Relaxed surfaces of CaZrB2O6 (R-3)

Miller indices refer to the conventional cell with roughly a = 5.0 Å, c = 16.4 Å. A slab's termination, or an adsorbate's site, needn't be the most stable one. Unless it was free, the lattice is the bulk crystal's, which may come from another functional.

A (10-14) slab with H2O added as an adsorbate (12 B, 6 Ca, 2 H, 37 O and 6 Zr atoms), relaxed in r2SCAN with the first 20 atoms held:
63
Lattice="4.9377 7.8354 0 -4.9377 7.8354 0 0 0 22.7487" pbc="T T F"
O 1.033 3.572 6.499
O -0.487 7.286 6.456
O 4.444 7.295 6.452
O 1.033 11.412 6.501
O -1.247 4.15 7.04
O -1.247 11.986 7.043
B 0.065 0.484 7.069
Ca -2.405 6.336 7.107
Ca 2.53 6.338 7.105
B 0.067 8.316 7.067
O -3.465 8.523 7.097
O 1.474 8.524 7.094
B 0.116 4.287 7.216
B 0.115 12.126 7.217
Zr -2.45 10.294 7.374
Zr 2.487 10.295 7.373
O -0.694 1.432 7.812
O -0.694 9.264 7.807
O 0.596 5.16 8.182
O 0.595 13.003 8.179
O -2.99 10.546 9.281
O 1.89 10.548 9.276
O -1.67 6.602 9.407
O 3.246 6.584 9.364
Ca 0.025 1.611 10.086
Zr -0.007 5.527 10.117
O -3.846 7.333 10.05
O 1.082 7.338 10.071
B 2.446 7.399 10.101
Ca -0.045 9.434 10.15
B -2.435 11.502 10.133
B 2.471 11.5 10.114
Zr 0.004 13.39 10.12
O -1.103 3.729 10.16
B -2.479 7.406 10.168
O -1.075 11.573 10.21
O 1.682 4.466 10.864
O 3.03 8.364 10.926
O 1.673 12.316 10.861
O -1.927 8.319 11.042
O -0.498 5.803 12.122
O -0.666 13.798 12.077
O 0.709 1.812 12.291
O 0.778 9.662 12.464
Zr 2.502 8.61 12.833
B -0.04 6.744 13.03
Zr -2.481 8.62 13.029
B -0.088 14.638 13.017
O -1.419 2.575 13.09
B -0.011 2.691 13.111
Ca -2.529 4.736 13.098
Ca 2.434 4.687 13.087
O -3.656 6.858 13.144
O -1.412 10.38 13.11
O 1.326 6.911 13.203
B -0.018 10.606 13.177
O -0.966 7.471 13.714
O 4.032 7.604 13.786
O 0.506 11.646 13.797
O 0.628 3.55 13.925
H 1.127 2.218 14.857
H -4.331 8.562 14.981
O -3.516 9.099 14.986

A (10-14) slab with H2O added as an adsorbate (12 B, 6 Ca, 2 H, 37 O and 6 Zr atoms), relaxed in r2SCAN with the first 20 atoms held:
63
Lattice="4.9377 7.8354 0 -4.9377 7.8354 0 0 0 22.7487" pbc="T T F"
O 1.033 3.572 6.499
O -0.487 7.286 6.456
O 4.444 7.295 6.452
O 1.033 11.412 6.501
O -1.247 4.15 7.04
O -1.247 11.986 7.043
B 0.065 0.484 7.069
Ca -2.405 6.336 7.107
Ca 2.53 6.338 7.105
B 0.067 8.316 7.067
O -3.465 8.523 7.097
O 1.474 8.524 7.094
B 0.116 4.287 7.216
B 0.115 12.126 7.217
Zr -2.45 10.294 7.374
Zr 2.487 10.295 7.373
O -0.694 1.432 7.812
O -0.694 9.264 7.807
O 0.596 5.16 8.182
O 0.595 13.003 8.179
O -3.023 10.548 9.279
O 1.918 10.55 9.282
O 3.249 6.55 9.357
O -1.69 6.605 9.379
O 1.093 7.341 10.043
Ca 0.006 1.631 10.136
Zr -0.003 5.54 10.114
O -3.866 7.34 10.071
B -2.502 7.406 10.122
B 2.459 7.375 10.09
Ca -0.013 9.447 10.1
B -2.459 11.504 10.13
B 2.484 11.499 10.136
Zr -0.001 13.356 10.137
O -1.09 3.733 10.194
O -1.097 11.56 10.19
O 1.661 4.469 10.865
O 3.049 8.318 10.931
O 1.678 12.298 10.886
O -1.939 8.37 10.965
O -0.622 5.955 12.043
O -0.595 13.716 12.09
O 0.683 9.594 12.383
O 0.751 1.873 12.513
Zr 2.438 8.553 12.827
Zr -2.473 8.61 12.883
O -1.511 2.483 13.04
B -0.128 6.791 13.032
B -0.102 14.614 13.02
Ca -2.415 4.692 13.143
B -0.133 2.771 13.164
Ca 2.287 4.69 13.208
O -3.673 6.907 13.198
O 1.236 6.894 13.211
O -1.429 10.38 13.179
B -0.023 10.518 13.185
O 3.945 7.542 13.727
O 0.255 3.873 13.775
O -1.025 7.503 13.776
O 0.626 11.464 13.87
H -0.441 12.235 14.726
O -1.271 12.692 15.098
H -1.015 13.581 15.36

A (10-14) slab with H2O added as an adsorbate (12 B, 6 Ca, 2 H, 37 O and 6 Zr atoms), relaxed in r2SCAN with the first 20 atoms held:
63
Lattice="4.9377 7.8354 0 -4.9377 7.8354 0 0 0 22.7487" pbc="T T F"
O 1.033 3.572 6.499
O -0.487 7.286 6.456
O 4.444 7.295 6.452
O 1.033 11.412 6.501
O -1.247 4.15 7.04
O -1.247 11.986 7.043
B 0.065 0.484 7.069
Ca -2.405 6.336 7.107
Ca 2.53 6.338 7.105
B 0.067 8.316 7.067
O -3.465 8.523 7.097
O 1.474 8.524 7.094
B 0.116 4.287 7.216
B 0.115 12.126 7.217
Zr -2.45 10.294 7.374
Zr 2.487 10.295 7.373
O -0.694 1.432 7.812
O -0.694 9.264 7.807
O 0.596 5.16 8.182
O 0.595 13.003 8.179
O -2.988 10.549 9.283
O 1.874 10.543 9.273
O -1.668 6.605 9.429
O 3.238 6.604 9.362
O -3.845 7.34 10.047
Ca 0.039 1.606 10.097
Zr -0.02 5.522 10.117
O 1.072 7.336 10.091
B 2.435 7.412 10.106
B -2.436 11.508 10.134
B 2.461 11.493 10.106
Zr 0.008 13.408 10.098
O -1.111 3.718 10.151
B -2.475 7.417 10.202
Ca -0.09 9.429 10.172
O -1.077 11.591 10.204
O 1.68 4.463 10.874
O 3.017 8.382 10.93
O 1.667 12.317 10.85
O -1.938 8.311 11.082
O -0.652 13.817 12.043
O -0.505 5.733 12.146
O 0.676 1.82 12.34
O 0.785 9.706 12.505
Zr 2.473 8.606 12.835
Ca 2.568 4.738 13.03
B -0.046 6.703 13.02
O -1.437 10.411 13.017
B -0.104 14.656 13.008
O -1.439 2.616 13.141
B -0.062 2.635 13.142
Ca -2.602 4.773 13.078
B -0.061 10.65 13.148
O -3.682 6.875 13.16
O 1.323 6.894 13.158
Zr -2.485 8.623 13.173
O -0.951 7.428 13.726
O 3.968 7.578 13.757
O 0.403 11.726 13.764
O 0.616 3.525 14.024
H 1.108 2.886 14.618
O -3.179 9.222 14.998
H -3.805 8.7 15.507

A (10-14) slab with NH3 added as an adsorbate (12 B, 6 Ca, 3 H, 1 N, 36 O and 6 Zr atoms), relaxed in r2SCAN with the first 20 atoms held:
64
Lattice="4.9377 7.8354 0 -4.9377 7.8354 0 0 0 22.7487" pbc="T T F"
O 1.033 3.572 6.499
O -0.487 7.286 6.456
O 4.444 7.295 6.452
O 1.033 11.412 6.501
O -1.247 4.15 7.04
O -1.247 11.986 7.043
B 0.065 0.484 7.069
Ca -2.405 6.336 7.107
Ca 2.53 6.338 7.105
B 0.067 8.316 7.067
O -3.465 8.523 7.097
O 1.474 8.524 7.094
B 0.116 4.287 7.216
B 0.115 12.126 7.217
Zr -2.45 10.294 7.374
Zr 2.487 10.295 7.373
O -0.694 1.432 7.812
O -0.694 9.264 7.807
O 0.596 5.16 8.182
O 0.595 13.003 8.179
O -3.005 10.544 9.279
O 1.896 10.546 9.278
O -1.68 6.607 9.402
O 3.245 6.588 9.364
Ca 0.024 1.619 10.116
Zr -0.015 5.537 10.115
O -3.856 7.338 10.055
O 1.083 7.343 10.07
B 2.447 7.402 10.104
Ca -0.044 9.439 10.146
B -2.447 11.504 10.124
B 2.47 11.499 10.12
Zr 0 13.386 10.116
O -1.104 3.73 10.178
B -2.489 7.413 10.161
O -1.086 11.573 10.194
O 1.67 4.467 10.856
O 3.032 8.359 10.939
O 1.666 12.31 10.864
O -1.938 8.337 11.026
O -0.536 5.853 12.1
O -0.661 13.76 12.069
O 0.694 1.816 12.381
O 0.755 9.656 12.458
Zr 2.485 8.603 12.844
B -0.074 6.759 13.04
Zr -2.499 8.622 13.011
B -0.106 14.61 13.014
O -1.451 2.556 13.148
Ca -2.53 4.728 13.097
Ca 2.403 4.704 13.075
O -3.675 6.857 13.142
O -1.425 10.388 13.124
B -0.042 2.728 13.167
O 1.291 6.917 13.215
B -0.027 10.599 13.188
O -0.997 7.467 13.753
O 3.981 7.542 13.777
O 0.517 11.619 13.829
O 0.552 3.68 13.885
H 1.242 2.186 15.191
H -4.271 8.476 15.205
N -3.419 9.036 15.163
H -2.844 8.82 15.968

A (10-14) slab (12 B, 6 Ca, 36 O and 6 Zr atoms), relaxed in r2SCAN with the first 20 atoms held:
60
Lattice="4.9377 7.8354 0 -4.9377 7.8354 0 0 0 22.7487" pbc="T T F"
O 1.033 3.572 6.499
O -0.487 7.286 6.456
O 4.444 7.295 6.452
O 1.033 11.412 6.501
O -1.247 4.15 7.04
O -1.247 11.986 7.043
B 0.065 0.484 7.069
Ca -2.405 6.336 7.107
Ca 2.53 6.338 7.105
B 0.067 8.316 7.067
O -3.465 8.523 7.097
O 1.474 8.524 7.094
B 0.116 4.287 7.216
B 0.115 12.126 7.217
Zr -2.45 10.294 7.374
Zr 2.487 10.295 7.373
O -0.694 1.432 7.812
O -0.694 9.264 7.807
O 0.596 5.16 8.182
O 0.595 13.003 8.179
O -3.023 10.546 9.282
O 1.911 10.551 9.278
O -1.686 6.589 9.376
O 3.252 6.592 9.376
Ca -0.005 1.614 10.124
Zr -0.004 5.53 10.124
O -3.855 7.338 10.062
O 1.081 7.337 10.058
B -2.492 7.395 10.117
B 2.444 7.397 10.116
Ca -0.005 9.449 10.121
B -2.455 11.5 10.129
B 2.481 11.503 10.128
Zr -0.006 13.368 10.123
O -1.093 3.725 10.185
O -1.091 11.561 10.185
O 1.676 4.469 10.871
O 1.675 12.307 10.87
O -1.92 8.347 10.966
O 3.013 8.351 10.964
O -0.605 5.897 12.068
O -0.606 13.734 12.066
O 0.686 1.796 12.434
O 0.684 9.632 12.432
Zr -2.498 8.603 12.87
Zr 2.439 8.605 12.872
B -0.124 6.774 13.03
B -0.124 14.611 13.028
O -1.482 2.54 13.148
Ca -2.544 4.725 13.139
Ca 2.395 4.723 13.141
O -1.483 10.375 13.148
B -0.073 2.744 13.178
O -3.699 6.911 13.203
O 1.239 6.911 13.204
B -0.075 10.579 13.177
O -1.041 7.491 13.745
O 3.897 7.492 13.742
O 0.486 3.767 13.796
O 0.484 11.603 13.794
